Relaxed point defects in La2Pt2O7 (Fd-3m)

Each is one defect in a periodic cell, named by the atoms that it adds and removes. Nearby atoms may have rearranged, and its site needn't be the most stable one. Unless it was free, the lattice is the bulk crystal's, which may come from another functional.

Pt in place of one O atom (La16O55Pt17, charge +3, atomic moments summing to 0.9 μB), loosely relaxed in r2SCAN:
88
Lattice="0 10.5403 0 -10.5403 0 0 0 0 10.5403" pbc="T T T"
Pt -2.566 2.615 0
O -1.214 3.894 0.848
O -6.661 9.304 0.822
O -6.121 1.402 1.243
O -9.079 4.475 1.214
O -9.34 8.77 1.217
O -1.736 1.14 1.337
O -3.892 3.492 1.319
O -7.023 6.634 1.288
O -3.948 6.585 1.304
O -4.058 9.663 1.332
O -0.838 6.467 1.365
O -6.563 3.978 1.766
O -1.643 8.908 1.902
Pt -0.119 0.214 2.329
La -7.755 0.11 2.566
Pt -5.249 2.667 2.622
La -10.3 2.956 2.612
Pt -7.84 5.337 2.623
La -2.652 5.264 2.638
Pt -0.041 7.832 2.608
La -5.286 7.888 2.619
Pt -2.803 10.451 2.676
O -3.99 1.327 3.498
O -9.153 6.665 3.466
O -9.793 9.452 3.712
O -6.619 1.822 3.904
O -1.235 3.911 3.906
O -6.657 9.306 3.875
O -1.402 0.783 4.005
O -4.392 3.943 3.968
O -8.695 4.057 3.993
O -6.553 6.159 3.96
O -1.288 6.995 3.993
O -3.617 9.198 4.009
O -3.932 6.583 4.397
O -9.241 1.415 4.458
Pt -10.535 0.046 5.323
La -5.286 0.028 5.282
Pt -7.876 2.684 5.291
La -2.624 2.66 5.264
Pt -5.243 5.281 5.275
La 0 5.299 5.3
La -7.862 7.911 5.258
Pt -2.64 7.899 5.272
O -1.296 9.215 6.149
O -6.541 3.976 6.161
O -9.165 9.717 6.518
O -3.93 1.332 6.569
O -0.835 1.299 6.649
O -6.995 1.359 6.567
O -9.191 3.554 6.583
O -3.931 4.415 6.592
O -9.185 6.613 6.564
O -6.107 6.621 6.559
O -1.783 6.583 6.589
O -3.939 8.766 6.593
O -1.304 3.956 7.037
O -6.554 9.224 7.018
Pt -7.837 0.02 7.836
Pt -10.502 2.684 7.875
La -5.222 2.651 7.901
La -7.859 5.303 7.888
Pt -2.619 5.26 7.914
Pt -5.254 7.903 7.902
La -0.024 7.855 7.87
La -2.673 10.52 7.9
O -9.071 1.445 8.672
O -3.96 6.56 8.754
O -8.714 9.188 9.097
O -6.566 0.876 9.195
O -1.249 1.792 9.212
O -9.641 3.977 9.195
O -1.31 6.124 9.235
O -6.564 7.04 9.224
O -4.407 9.207 9.243
O -1.242 9.272 9.238
O -6.631 3.889 9.282
O -3.445 3.93 9.255
O -9.213 6.601 9.639
O -3.908 1.311 9.67
La -10.323 0.072 10.135
Pt -5.27 0.019 10.511
La -7.861 2.672 10.511
Pt -10.501 5.275 10.508
La -5.241 5.272 10.535
Pt -7.911 7.919 10.502
La -2.625 7.898 10.512

Pt in place of one O atom (La16O55Pt17, charge -1, atomic moments summing to 0.9 μB), loosely relaxed in r2SCAN:
88
Lattice="0 10.5403 0 -10.5403 0 0 0 0 10.5403" pbc="T T T"
Pt -2.622 2.605 0.029
Pt -10.537 5.232 0.01
La -5.303 5.227 0.044
La -0.006 10.477 0.023
O -6.735 9.296 0.803
O -1.329 3.933 0.88
O -4.089 9.469 1
O -9.175 1.294 1.34
O -1.509 1.296 1.337
O -0.841 6.487 1.329
O -7.045 6.62 1.324
O -3.972 6.575 1.296
O -9.248 8.732 1.287
O -3.948 3.547 1.376
O -9.272 4.408 1.369
O -1.424 8.907 1.539
O -6.707 3.933 1.694
Pt -4.492 0.551 2.082
Pt -7.921 5.296 2.63
La -2.626 5.308 2.645
Pt -0.007 7.847 2.582
La -5.228 7.945 2.61
La -0.008 2.613 2.697
Pt -5.367 2.797 2.718
La -7.924 10.503 2.672
Pt -2.003 10.4 2.774
O -9.188 6.633 3.527
O -4.089 1.636 3.704
O -6.733 1.832 3.878
O -6.555 6.158 3.908
O -9.729 9.281 3.895
O -8.773 3.996 3.983
O -1.312 3.987 3.963
O -4.346 4.205 4.025
O -1.272 7.005 3.976
O -6.581 9.201 3.97
O -3.21 9.226 3.95
O -1.423 1.095 4.267
O -9.248 1.347 4.442
O -3.993 6.704 4.426
La -5.23 0.019 5.226
Pt -0.008 0.054 5.329
Pt -7.924 2.659 5.285
La -10.526 5.269 5.278
Pt -5.285 5.36 5.306
La -7.917 7.912 5.263
Pt -2.589 7.888 5.286
La -2.695 2.807 5.365
O -6.566 3.955 6.128
O -1.272 9.199 6.17
O -3.993 8.746 6.471
O -9.189 9.648 6.543
O -7.046 1.309 6.554
O -3.972 1.335 6.598
O -9.21 3.505 6.648
O -1.781 6.537 6.636
O -9.222 6.581 6.591
O -6.281 6.593 6.581
O -0.843 1.304 6.689
O -4.042 4.463 6.685
O -6.556 9.266 7.015
O -1.288 3.961 7.094
Pt -5.286 7.869 7.815
Pt -7.92 0.002 7.88
Pt -10.536 2.623 7.942
La -5.303 2.588 7.947
Pt -2.643 5.234 7.939
La -7.882 5.275 7.898
La -10.526 7.893 7.903
La -2.627 10.527 7.871
O -4.042 6.488 8.708
O -9.272 1.265 8.765
O -4.347 9.148 8.97
O -6.708 0.939 9.244
O -1.329 1.754 9.242
O -6.608 3.935 9.238
O -1.289 6.081 9.213
O -6.568 7.046 9.219
O -8.775 9.191 9.178
O -1.311 9.209 9.19
O -9.67 3.923 9.251
O -3.511 3.9 9.273
O -3.949 1.257 9.629
O -9.211 6.526 9.668
La -2.698 7.807 10.369
Pt -5.367 10.454 10.379
La -8.005 2.667 10.507
Pt -7.924 7.89 10.514

Pt in place of one La atom (La15O56Pt17, charge +1), loosely relaxed in r2SCAN:
88
Lattice="0 10.5403 0 -10.5403 0 0 0 0 10.5403" pbc="T T T"
Pt 0 0.001 0.004
Pt -2.601 2.584 0.045
La -2.594 7.959 0.025
O -6.631 9.25 0.84
O -1.307 3.943 0.88
O -9.393 1.186 1.145
O -9.438 8.917 1.103
O -6.154 1.319 1.301
O -3.964 3.482 1.286
O -9.226 4.396 1.308
O -7.096 6.625 1.305
O -3.939 6.605 1.298
O -0.877 6.592 1.308
O -1.836 1.306 1.408
O -3.995 9.686 1.351
O -6.604 3.95 1.773
O -1.422 9.216 1.858
Pt -5.292 2.632 2.622
La -0.023 2.584 2.593
Pt -7.923 5.271 2.615
La -2.637 5.27 2.632
La -5.291 7.894 2.623
Pt -0.049 7.949 2.604
La -7.977 10.52 2.563
Pt -2.673 10.539 2.67
O -9.228 6.627 3.428
O -3.982 1.323 3.495
O -6.626 1.773 3.911
O -4.421 3.948 3.942
O -1.306 3.935 3.936
O -8.783 3.951 3.936
O -6.595 6.126 3.944
O -9.709 9.247 3.91
O -6.627 9.25 3.915
O -1.353 0.852 3.991
O -1.29 7.054 3.964
O -3.515 9.219 3.982
O -9.236 1.32 4.378
O -3.945 6.592 4.41
Pt -7.914 2.633 5.246
La -7.915 7.896 5.247
Pt 0 0 5.269
La -2.627 2.647 5.284
Pt -5.27 5.27 5.267
La -0.003 5.27 5.269
Pt -2.626 7.906 5.29
La -5.271 10.535 5.267
O -6.595 3.948 6.125
O -1.304 9.22 6.157
O -9.187 9.688 6.545
O -7.024 1.32 6.553
O -3.914 1.287 6.618
O -0.833 1.293 6.626
O -9.252 3.487 6.57
O -3.946 4.415 6.592
O -9.235 6.606 6.6
O -6.119 6.591 6.593
O -1.757 6.589 6.601
O -3.913 8.766 6.625
O -6.56 9.215 7.042
O -1.315 3.91 7.108
Pt -7.865 0.002 7.865
Pt -10.491 2.591 7.931
La -5.247 2.645 7.913
La -7.9 5.271 7.902
Pt -2.618 5.268 7.922
Pt -5.249 7.907 7.914
La -10.517 7.958 7.946
La -2.559 0.021 7.975
O -9.114 1.328 8.676
O -3.936 6.59 8.764
O -8.705 9.236 9.129
O -6.544 0.854 9.184
O -9.664 3.948 9.226
O -6.603 3.931 9.236
O -3.445 3.915 9.231
O -1.313 6.143 9.228
O -6.576 7.057 9.25
O -4.386 9.22 9.234
O -1.1 1.622 9.434
O -1.147 9.355 9.398
O -3.908 1.289 9.696
O -9.233 6.597 9.656
Pt -5.27 -0.001 10.537
La -7.95 2.579 10.511
La -5.274 5.267 10.539
Pt 0.001 5.27 10.538
Pt -7.938 7.956 10.491
